Relaxed structures from a DFT study of Au on Co's site in CoSi (P213)

They can include metastable forms and reference structures, such as a clean host or a free molecule. Learned potentials proposed many of the starting structures, and made any amorphous part.

A periodic cell (AuCo63Si64), relaxed in PBEsol:
128
Lattice="0 8.7707 8.7707 8.7707 0 8.7707 8.7707 8.7707 0" pbc="T T T"
Co 5.025 5.03 0.641
Au 0.653 0.656 0.655
Co 8.116 7.21 1.537
Co 3.761 2.858 1.554
Co 5.936 3.749 2.836
Co 5.921 8.117 2.847
Co 10.334 8.148 2.84
Co 1.553 3.764 2.857
Si 5.07 5.892 2.882
Si 9.459 10.356 3.022
Si 3.705 3.708 3.706
Co 2.835 5.939 3.747
Co 7.215 5.941 3.744
Si 8.082 8.086 3.694
Co 2.855 1.556 3.762
Co 7.209 10.327 3.751
Co 5.027 0.643 5.026
Co 0.639 5.028 5.029
Co 5.027 5.03 5.028
Co 9.407 5.03 5.026
Co 5.025 9.41 5.029
Si 5.889 2.883 5.072
Si 5.889 7.264 5.077
Si 10.274 7.263 5.075
Co 9.409 9.404 5.051
Si 10.29 11.663 5.1
Co 3.745 2.838 5.937
Co 8.114 2.848 5.923
Si 2.88 5.074 5.891
Si 7.261 5.079 5.891
Co 3.743 7.219 5.939
Co 8.126 7.22 5.936
Co 12.509 7.215 5.935
Si 7.259 9.455 5.898
Si 11.655 9.456 5.902
Co 8.129 11.601 5.935
Co 5.937 3.746 7.217
Co 10.324 3.753 7.211
Co 1.536 8.119 7.209
Co 5.934 8.129 7.219
Co 10.32 8.129 7.219
Co 14.678 8.127 7.2
Co 5.933 12.513 7.214
Co 10.321 12.516 7.225
Si 5.075 5.893 7.262
Si 9.452 5.899 7.261
Si 5.074 10.277 7.261
Si 9.454 10.276 7.271
Si 13.835 10.28 7.259
Si 9.45 14.652 7.264
Co 7.207 1.539 8.117
Si 8.082 3.695 8.084
Co 2.845 5.924 8.116
Co 7.217 5.937 8.127
Co 11.598 5.937 8.131
Si 3.692 8.086 8.084
Si 8.081 8.084 8.083
Si 12.457 8.08 8.082
Co 2.838 10.337 8.146
Co 7.217 10.323 8.127
Co 11.602 10.324 8.13
Si 8.08 12.46 8.079
Si 12.471 12.466 8.081
Co 7.198 14.682 8.126
Co 5.027 5.028 9.408
Co 9.401 5.053 9.41
Co 5.05 9.412 9.402
Co 9.409 9.412 9.41
Co 13.774 9.418 9.404
Si 14.659 11.661 9.445
Co 9.402 13.777 9.416
Si 10.353 3.024 9.46
Si 5.896 7.262 9.453
Si 10.273 7.273 9.456
Si 14.649 7.265 9.451
Si 10.275 11.643 9.458
Si 5.9 11.658 9.455
Si 10.316 15.893 9.497
Co 8.145 2.841 10.335
Si 7.259 5.077 10.275
Si 11.66 5.102 10.292
Co 3.75 7.212 10.325
Co 8.126 7.221 10.321
Co 12.513 7.227 10.322
Si 7.269 9.458 10.275
Si 11.64 9.459 10.276
Si 15.89 9.499 10.317
Co 8.128 11.605 10.323
Co 12.514 11.603 10.319
Si 7.257 13.838 10.279
Si 11.666 13.818 10.281
Si 3.021 9.462 10.354
Co 5.934 8.132 11.599
Co 10.321 8.131 11.603
Si 9.456 10.278 11.641
Co 10.318 12.518 11.601
Co 14.705 12.513 11.6
Si 13.842 14.659 11.648
Si 9.453 5.903 11.657
Si 5.099 10.294 11.662
Si 13.814 10.282 11.668
Si 9.444 14.662 11.66
Co 7.212 5.937 12.511
Si 8.077 8.084 12.458
Si 12.463 8.083 12.473
Co 7.224 10.324 12.514
Co 11.599 10.321 12.516
Si 8.079 12.474 12.465
Si 12.466 12.469 12.468
Si 16.839 12.489 12.478
Co 11.598 14.708 12.512
Si 12.477 16.842 12.487
Si 10.277 7.261 13.837
Co 9.415 9.406 13.775
Si 14.655 11.65 13.844
Si 10.279 11.669 13.816
Co 13.79 13.794 13.792
Si 14.653 16.032 13.832
Co 8.124 7.202 14.68
Si 11.658 9.447 14.66
Si 7.262 9.453 14.651
Co 12.51 11.601 14.706
Si 11.647 13.845 14.657
Si 16.028 13.833 14.655
Si 9.496 10.319 15.892
Si 13.83 14.656 16.03
Si 12.485 12.48 16.841
Si 16.779 16.782 16.78
